Relaxed structures from a DFT study of Al(CH3CH(CH2)CH3)3 adsorbed on Al/Ir-terminated IrAl(110)

They can include metastable forms and reference structures, such as a clean host or a free molecule. Learned potentials proposed many of the starting structures, and made any amorphous part.

A slab (Al57C12H27Ir56), relaxed in rev-vdW-DF2 with the first 56 atoms held:
152
Lattice="14.7277 0 0 -4.9092 12.1497 0 0 0 25" pbc="T T F"
Al 3.682 0 6
Al 11.046 0 6
Ir 1.227 0.868 6
Ir 8.591 0.868 6
Al 6.137 1.736 6
Al 13.5 1.736 6
Ir 3.682 2.603 6
Ir 11.046 2.603 6
Al 1.227 3.471 6
Al 8.591 3.471 6
Ir -1.227 4.339 6
Ir 6.137 4.339 6
Al 3.682 5.207 6
Al 11.046 5.207 6
Ir 1.227 6.075 6
Ir 8.591 6.075 6
Al -1.227 6.943 6
Al 6.137 6.943 6
Ir 3.682 7.811 6
Ir 11.046 7.811 6
Al 1.227 8.678 6
Al 8.591 8.678 6
Ir -1.227 9.546 6
Ir 6.137 9.546 6
Al -3.682 10.414 6
Al 3.682 10.414 6
Ir 1.227 11.282 6
Ir 8.591 11.282 6
Al 0 0 8.126
Al 7.364 0 8.126
Ir 4.909 0.868 8.126
Ir 12.273 0.868 8.126
Al 2.455 1.736 8.126
Al 9.819 1.736 8.126
Ir 0 2.603 8.126
Ir 7.364 2.603 8.126
Al 4.909 3.471 8.126
Al 12.273 3.471 8.126
Ir 2.455 4.339 8.126
Ir 9.819 4.339 8.126
Al 0 5.207 8.126
Al 7.364 5.207 8.126
Ir -2.455 6.075 8.126
Ir 4.909 6.075 8.126
Al 2.455 6.943 8.126
Al 9.819 6.943 8.126
Ir 0 7.811 8.126
Ir 7.364 7.811 8.126
Al -2.455 8.678 8.126
Al 4.909 8.678 8.126
Ir 2.455 9.546 8.126
Ir 9.819 9.546 8.126
Al 0 10.414 8.126
Al 7.364 10.414 8.126
Ir -2.455 11.282 8.126
Ir 4.909 11.282 8.126
Ir 1.219 0.882 10.204
Ir 8.589 0.871 10.196
Ir 3.673 2.617 10.198
Ir 11.044 2.605 10.194
Ir -1.218 4.324 10.202
Ir 6.124 4.352 10.205
Ir 1.231 6.071 10.197
Ir 8.594 6.074 10.192
Ir 3.694 7.797 10.204
Ir 11.045 7.811 10.195
Ir -1.229 9.549 10.195
Ir 6.138 9.546 10.195
Ir 1.228 11.282 10.193
Ir 8.587 11.282 10.193
Al 3.682 0.005 10.269
Al 6.133 1.737 10.266
Al 13.493 1.73 10.272
Al 1.233 3.474 10.288
Al 8.588 3.47 10.27
Al 3.678 5.205 10.293
Al 11.048 5.208 10.265
Al -1.231 6.942 10.263
Al 6.144 6.947 10.273
Al 1.23 8.681 10.264
Al 8.596 8.681 10.261
Al -3.683 10.415 10.271
Al 3.684 10.417 10.267
Al 6.128 12.148 10.263
Ir 4.915 0.865 12.272
Ir 12.248 0.856 12.268
Ir -0.004 2.596 12.31
Ir 7.347 2.61 12.273
Ir 9.823 4.343 12.273
Ir -2.452 6.071 12.271
Ir 4.915 6.089 12.319
Ir -0.021 7.831 12.264
Ir 7.387 7.825 12.268
Ir 9.812 9.542 12.277
Ir 2.463 9.55 12.267
Ir -2.458 11.295 12.275
Ir 4.906 11.291 12.28
Ir 2.444 4.356 12.364
Al 7.367 0.004 12.515
Al 9.799 1.74 12.514
Al 2.483 1.753 12.503
Al 4.88 3.454 12.497
Al 12.256 3.472 12.475
Al -0.002 5.215 12.458
Al 7.387 5.207 12.451
Al 2.445 6.949 12.467
Al 9.832 6.944 12.516
Al -2.471 8.687 12.508
Al 4.92 8.703 12.484
Al 0.001 10.426 12.502
Al 7.358 10.415 12.519
Al 9.808 12.127 12.463
H 0.045 2.531 14.249
H 5.065 5.93 14.257
H 1.877 7.174 14.722
H 0.301 6.422 14.897
Al 2.285 4.668 15.012
H 6.828 4.461 15.282
H 7.285 6.197 15.303
H 0.63 0.391 15.408
H 13.59 0.689 15.367
C 0.078 2.505 15.438
C 5.132 5.834 15.447
C 1.316 6.444 15.358
H 12.685 3.005 15.502
H -0.964 4.428 15.541
H 5.583 7.96 15.574
H 2.189 2.208 15.741
C 6.584 5.447 15.71
H 3.841 7.59 15.671
C -0.177 1.041 15.783
C 1.438 3.016 15.843
H 4.58 3.78 15.796
C -1.081 3.388 15.881
C 4.129 4.788 15.863
C 4.842 7.241 15.958
H 1.591 9.11 16.081
H -0.13 8.675 16.194
C 0.853 8.551 16.68
H 6.752 5.381 16.798
C 1.217 7.061 16.76
H -0.213 0.921 16.879
H 1.412 3.273 16.922
H 3.874 4.944 16.931
H -1.139 3.401 16.982
H 4.902 7.253 17.06
H -0.796 6.358 17.202
H 2.21 6.987 17.243
C 0.214 6.316 17.644
H 0.802 9.01 17.68
H 0.483 5.257 17.764
H 0.161 6.769 18.645

A slab (Al57C12H27Ir56), relaxed in rev-vdW-DF2 with the first 56 atoms held:
152
Lattice="14.7277 0 0 -4.9092 12.1497 0 0 0 25" pbc="T T F"
Al 3.682 0 6
Al 11.046 0 6
Ir 1.227 0.868 6
Ir 8.591 0.868 6
Al 6.137 1.736 6
Al 13.5 1.736 6
Ir 3.682 2.603 6
Ir 11.046 2.603 6
Al 1.227 3.471 6
Al 8.591 3.471 6
Ir -1.227 4.339 6
Ir 6.137 4.339 6
Al 3.682 5.207 6
Al 11.046 5.207 6
Ir 1.227 6.075 6
Ir 8.591 6.075 6
Al -1.227 6.943 6
Al 6.137 6.943 6
Ir 3.682 7.811 6
Ir 11.046 7.811 6
Al 1.227 8.678 6
Al 8.591 8.678 6
Ir -1.227 9.546 6
Ir 6.137 9.546 6
Al -3.682 10.414 6
Al 3.682 10.414 6
Ir 1.227 11.282 6
Ir 8.591 11.282 6
Al 0 0 8.126
Al 7.364 0 8.126
Ir 4.909 0.868 8.126
Ir 12.273 0.868 8.126
Al 2.455 1.736 8.126
Al 9.819 1.736 8.126
Ir 0 2.603 8.126
Ir 7.364 2.603 8.126
Al 4.909 3.471 8.126
Al 12.273 3.471 8.126
Ir 2.455 4.339 8.126
Ir 9.819 4.339 8.126
Al 0 5.207 8.126
Al 7.364 5.207 8.126
Ir -2.455 6.075 8.126
Ir 4.909 6.075 8.126
Al 2.455 6.943 8.126
Al 9.819 6.943 8.126
Ir 0 7.811 8.126
Ir 7.364 7.811 8.126
Al -2.455 8.678 8.126
Al 4.909 8.678 8.126
Ir 2.455 9.546 8.126
Ir 9.819 9.546 8.126
Al 0 10.414 8.126
Al 7.364 10.414 8.126
Ir -2.455 11.282 8.126
Ir 4.909 11.282 8.126
Ir 1.2 0.902 10.228
Ir 8.595 0.867 10.194
Ir 3.678 2.611 10.193
Ir 11.052 2.595 10.197
Al 8.582 3.468 10.249
Ir -1.203 4.296 10.243
Ir 6.133 4.34 10.191
Ir 1.226 6.07 10.195
Ir 8.583 6.081 10.186
Ir 3.678 7.814 10.194
Ir 11.053 7.803 10.198
Ir -1.226 9.546 10.195
Ir 6.137 9.546 10.195
Ir 1.229 11.285 10.192
Ir 8.579 11.295 10.2
Al 3.687 0.004 10.258
Al 6.141 1.74 10.264
Al 13.505 1.733 10.331
Al 1.224 3.468 10.32
Al 3.687 5.216 10.258
Al 11.039 5.206 10.257
Al -1.219 6.944 10.268
Al 6.134 6.945 10.268
Al 1.231 8.682 10.268
Al 8.588 8.68 10.263
Al -3.687 10.413 10.259
Al 3.682 10.415 10.266
Al 6.131 12.145 10.256
Ir 9.769 4.337 12.245
Ir 4.923 0.879 12.265
Ir 12.253 0.877 12.344
Ir 7.373 2.611 12.273
Ir 2.495 4.378 12.279
Ir 4.904 6.081 12.273
Ir 12.257 6.094 12.277
Ir 0.014 7.828 12.278
Ir 7.358 7.816 12.274
Ir 9.812 9.541 12.268
Ir 2.458 9.56 12.275
Ir -2.447 11.281 12.255
Ir 4.92 11.286 12.265
Al 2.497 1.752 12.411
Al 12.215 3.5 12.412
Al 0.026 5.233 12.432
Al 9.799 12.115 12.437
Al 7.372 0.012 12.508
Al 9.806 1.736 12.507
Al 4.945 3.484 12.508
Al 7.339 5.216 12.52
Al 9.792 6.943 12.48
Al 2.468 6.977 12.528
Al -2.452 8.693 12.496
Al 4.906 8.679 12.508
Al 0.013 10.426 12.506
Al 7.361 10.404 12.517
Ir 0.048 2.583 12.585
H 12.255 5.556 14.251
H 2.041 0.007 14.609
Al 12.878 1.992 14.575
C 0.522 2.715 14.78
H 1.055 3.678 14.773
H 3.371 2.136 14.937
H 10.865 3.517 15.075
H -4.548 12.015 15.186
C 11.932 3.674 15.333
C 12.198 5.182 15.344
C 1.353 0.268 15.439
H 10.065 1.285 15.411
H -0.371 3.025 15.379
H -0.339 5.201 15.423
H 10.086 5.707 15.446
H 5.348 11.673 15.477
H 7.991 11.753 15.578
C 1.352 1.771 15.714
C 2.795 2.261 15.87
H 11.187 7.037 15.911
C 12.779 0.605 16.029
C -1.205 5.59 15.977
C 11.029 5.948 15.963
H -1.106 6.686 16.006
C 10.225 0.436 16.096
H 2.837 3.324 16.149
H -3.197 11.867 16.323
H 12.006 3.35 16.394
H 3.32 1.677 16.643
H 13.652 0.744 16.694
H 0.873 1.901 16.704
H 9.342 0.372 16.751
C 11.512 0.595 16.907
H -1.141 5.211 17.012
H 10.91 5.666 17.023
H 11.451 1.559 17.448
H 6.74 10.647 17.474
C 6.699 11.635 17.962
H 5.828 11.644 18.636
H 7.608 11.744 18.573

A slab (Al57C12H27Ir56), relaxed in rev-vdW-DF2 with the first 56 atoms held:
152
Lattice="14.7277 0 0 -4.9092 12.1497 0 0 0 25" pbc="T T F"
Al 3.682 0 6
Al 11.046 0 6
Ir 1.227 0.868 6
Ir 8.591 0.868 6
Al 6.137 1.736 6
Al 13.5 1.736 6
Ir 3.682 2.603 6
Ir 11.046 2.603 6
Al 1.227 3.471 6
Al 8.591 3.471 6
Ir -1.227 4.339 6
Ir 6.137 4.339 6
Al 3.682 5.207 6
Al 11.046 5.207 6
Ir 1.227 6.075 6
Ir 8.591 6.075 6
Al -1.227 6.943 6
Al 6.137 6.943 6
Ir 3.682 7.811 6
Ir 11.046 7.811 6
Al 1.227 8.678 6
Al 8.591 8.678 6
Ir -1.227 9.546 6
Ir 6.137 9.546 6
Al -3.682 10.414 6
Al 3.682 10.414 6
Ir 1.227 11.282 6
Ir 8.591 11.282 6
Al 0 0 8.126
Al 7.364 0 8.126
Ir 4.909 0.868 8.126
Ir 12.273 0.868 8.126
Al 2.455 1.736 8.126
Al 9.819 1.736 8.126
Ir 0 2.603 8.126
Ir 7.364 2.603 8.126
Al 4.909 3.471 8.126
Al 12.273 3.471 8.126
Ir 2.455 4.339 8.126
Ir 9.819 4.339 8.126
Al 0 5.207 8.126
Al 7.364 5.207 8.126
Ir -2.455 6.075 8.126
Ir 4.909 6.075 8.126
Al 2.455 6.943 8.126
Al 9.819 6.943 8.126
Ir 0 7.811 8.126
Ir 7.364 7.811 8.126
Al -2.455 8.678 8.126
Al 4.909 8.678 8.126
Ir 2.455 9.546 8.126
Ir 9.819 9.546 8.126
Al 0 10.414 8.126
Al 7.364 10.414 8.126
Ir -2.455 11.282 8.126
Ir 4.909 11.282 8.126
Ir 1.236 0.854 10.206
Ir 8.594 0.863 10.194
Ir 3.686 2.605 10.193
Ir 11.045 2.604 10.198
Ir 6.136 4.339 10.192
Ir -1.239 4.354 10.21
Ir 1.229 6.074 10.194
Ir 8.579 6.081 10.199
Ir 3.679 7.811 10.193
Ir 11.052 7.799 10.203
Ir 6.146 9.534 10.201
Ir -1.232 9.564 10.197
Ir 1.228 11.282 10.194
Ir 8.603 11.265 10.203
Al 3.688 0.009 10.278
Al 6.144 1.738 10.264
Al 13.499 1.732 10.268
Al 1.228 3.47 10.273
Al 8.588 3.464 10.265
Al 3.679 5.205 10.26
Al 11.041 5.198 10.286
Al -1.22 6.946 10.261
Al 6.126 6.938 10.269
Al 1.238 8.685 10.259
Al 8.594 8.681 10.281
Al -3.688 10.414 10.287
Al 3.685 10.415 10.27
Al 6.14 12.147 10.267
Ir 0.025 7.826 12.249
Ir 4.935 0.884 12.273
Ir 12.269 0.867 12.274
Ir 0.006 2.582 12.273
Ir 7.368 2.592 12.279
Ir 2.469 4.345 12.278
Ir 9.789 4.324 12.279
Ir -2.399 6.038 12.315
Ir 4.89 6.059 12.267
Ir 7.341 7.813 12.299
Ir 2.458 9.549 12.28
Ir -2.451 11.29 12.32
Ir 4.921 11.274 12.273
Al 9.79 6.912 12.401
Al -2.439 8.699 12.382
Ir 9.844 9.499 12.355
Al 9.812 1.72 12.522
Al 2.471 1.761 12.473
Al 12.267 3.447 12.506
Al 4.92 3.471 12.526
Al 0.041 5.186 12.487
Al 7.338 5.179 12.489
Al 2.46 6.945 12.519
Al 4.882 8.677 12.469
Al 0.031 10.434 12.481
Al 7.393 10.428 12.492
Al 2.475 12.148 12.521
Al 9.791 12.122 12.493
H 11.802 6.703 14.163
H 7.331 7.93 14.277
H -2.596 11.305 14.328
H -1.783 8.115 14.483
C -2.645 7.554 14.915
Al 10.398 8.804 14.881
H -0.588 5.601 15.319
H 1.126 1.082 15.392
C 7.457 7.974 15.442
H 7.644 10.151 15.385
H 2.904 1.273 15.459
H 9.131 6.637 15.485
C -2.685 11.343 15.506
H 6.817 5.899 15.635
H 5.471 7.068 15.63
H 5.969 9.574 15.606
H -0.509 11.426 15.623
H 0 7.24 15.7
C 8.922 7.699 15.716
H -1.173 9.775 15.747
C 2.052 0.675 15.829
H 11.687 4.947 15.863
C 7.022 9.372 15.858
C -3.868 10.487 15.911
H 9.936 11.095 15.932
C 6.508 6.902 15.969
C -1.345 10.826 16.02
C -0.653 6.425 16.052
C -2.11 6.882 16.188
C 11.741 5.717 16.652
H 9.095 7.808 16.809
H 1.991 0.812 16.922
H 10.716 6.034 16.884
H -3.711 10.126 16.948
H -0.259 6.049 17.01
H -2.135 7.672 16.969
H 7.136 9.486 16.95
H 6.515 6.905 17.072
H -1.317 10.896 17.121
H 12.166 5.247 17.551

A slab (Al57C12H27Ir56), relaxed in rev-vdW-DF2 with the first 56 atoms held:
152
Lattice="14.7277 0 0 -4.9092 12.1497 0 0 0 25" pbc="T T F"
Al 3.682 0 6
Al 11.046 0 6
Ir 1.227 0.868 6
Ir 8.591 0.868 6
Al 6.137 1.736 6
Al 13.5 1.736 6
Ir 3.682 2.603 6
Ir 11.046 2.603 6
Al 1.227 3.471 6
Al 8.591 3.471 6
Ir -1.227 4.339 6
Ir 6.137 4.339 6
Al 3.682 5.207 6
Al 11.046 5.207 6
Ir 1.227 6.075 6
Ir 8.591 6.075 6
Al -1.227 6.943 6
Al 6.137 6.943 6
Ir 3.682 7.811 6
Ir 11.046 7.811 6
Al 1.227 8.678 6
Al 8.591 8.678 6
Ir -1.227 9.546 6
Ir 6.137 9.546 6
Al -3.682 10.414 6
Al 3.682 10.414 6
Ir 1.227 11.282 6
Ir 8.591 11.282 6
Al 0 0 8.126
Al 7.364 0 8.126
Ir 4.909 0.868 8.126
Ir 12.273 0.868 8.126
Al 2.455 1.736 8.126
Al 9.819 1.736 8.126
Ir 0 2.603 8.126
Ir 7.364 2.603 8.126
Al 4.909 3.471 8.126
Al 12.273 3.471 8.126
Ir 2.455 4.339 8.126
Ir 9.819 4.339 8.126
Al 0 5.207 8.126
Al 7.364 5.207 8.126
Ir -2.455 6.075 8.126
Ir 4.909 6.075 8.126
Al 2.455 6.943 8.126
Al 9.819 6.943 8.126
Ir 0 7.811 8.126
Ir 7.364 7.811 8.126
Al -2.455 8.678 8.126
Al 4.909 8.678 8.126
Ir 2.455 9.546 8.126
Ir 9.819 9.546 8.126
Al 0 10.414 8.126
Al 7.364 10.414 8.126
Ir -2.455 11.282 8.126
Ir 4.909 11.282 8.126
Ir 1.237 0.853 10.206
Ir 8.594 0.863 10.194
Ir 3.686 2.604 10.193
Ir 11.045 2.604 10.198
Ir 6.136 4.339 10.193
Ir -1.239 4.354 10.21
Ir 1.229 6.074 10.194
Ir 8.578 6.081 10.198
Ir 3.679 7.81 10.193
Ir 11.052 7.798 10.202
Ir 6.147 9.534 10.201
Ir -1.232 9.564 10.197
Ir 1.228 11.282 10.194
Ir 8.604 11.265 10.204
Al 3.689 0.009 10.278
Al 6.144 1.737 10.264
Al 13.5 1.732 10.268
Al 1.228 3.47 10.273
Al 8.588 3.463 10.265
Al 3.679 5.204 10.26
Al 11.04 5.197 10.286
Al -1.219 6.945 10.261
Al 6.125 6.938 10.268
Al 1.238 8.684 10.258
Al 8.594 8.681 10.281
Al -3.688 10.413 10.287
Al 3.685 10.414 10.27
Al 6.141 12.147 10.267
Ir 0.025 7.826 12.25
Ir 4.935 0.884 12.273
Ir 12.27 0.866 12.274
Ir 0.007 2.582 12.273
Ir 7.368 2.591 12.279
Ir 2.469 4.344 12.278
Ir 9.788 4.323 12.278
Ir -2.399 6.034 12.316
Ir 4.89 6.059 12.267
Ir 7.342 7.813 12.299
Ir 2.458 9.548 12.28
Ir -2.451 11.29 12.319
Ir 4.921 11.273 12.273
Al 9.789 6.911 12.398
Al -2.438 8.698 12.378
Ir 9.847 9.497 12.355
Al 9.812 1.719 12.522
Al 2.471 1.76 12.475
Al 12.267 3.444 12.505
Al 4.921 3.47 12.526
Al 0.042 5.185 12.486
Al 7.337 5.178 12.49
Al 2.46 6.944 12.52
Al 4.882 8.677 12.469
Al 0.032 10.433 12.479
Al 7.393 10.428 12.491
Al 2.475 12.147 12.521
Al 9.793 12.122 12.496
H 11.782 6.663 14.146
H 7.332 7.942 14.276
H -2.56 11.271 14.325
H -1.777 8.056 14.48
C -2.649 7.506 14.905
Al 10.412 8.782 14.878
H -0.627 5.51 15.297
H 1.212 1.054 15.428
C 7.46 7.989 15.44
H 7.681 10.162 15.375
H 2.995 1.21 15.474
H 9.116 6.629 15.476
C -2.633 11.294 15.505
H 6.788 5.924 15.64
H 5.461 7.115 15.637
H 5.997 9.612 15.604
H -0.455 11.337 15.604
H -0.012 7.136 15.694
C 8.922 7.694 15.711
H -1.146 9.696 15.706
C 2.136 0.626 15.848
H 11.635 4.896 15.819
C 7.048 9.395 15.853
C -3.828 10.455 15.911
H 9.986 11.077 15.935
C -0.68 6.33 16.037
C 6.496 6.933 15.973
C -1.297 10.746 15.997
C -2.129 6.81 16.172
C 11.701 5.654 16.619
H 9.098 7.796 16.804
H 2.092 0.749 16.944
H 10.681 5.985 16.854
H 7.167 9.51 16.944
H -3.674 10.091 16.948
H -0.296 5.939 16.992
H -2.144 7.591 16.962
H 6.508 6.939 17.076
H -1.259 10.796 17.099
H 12.116 5.164 17.512
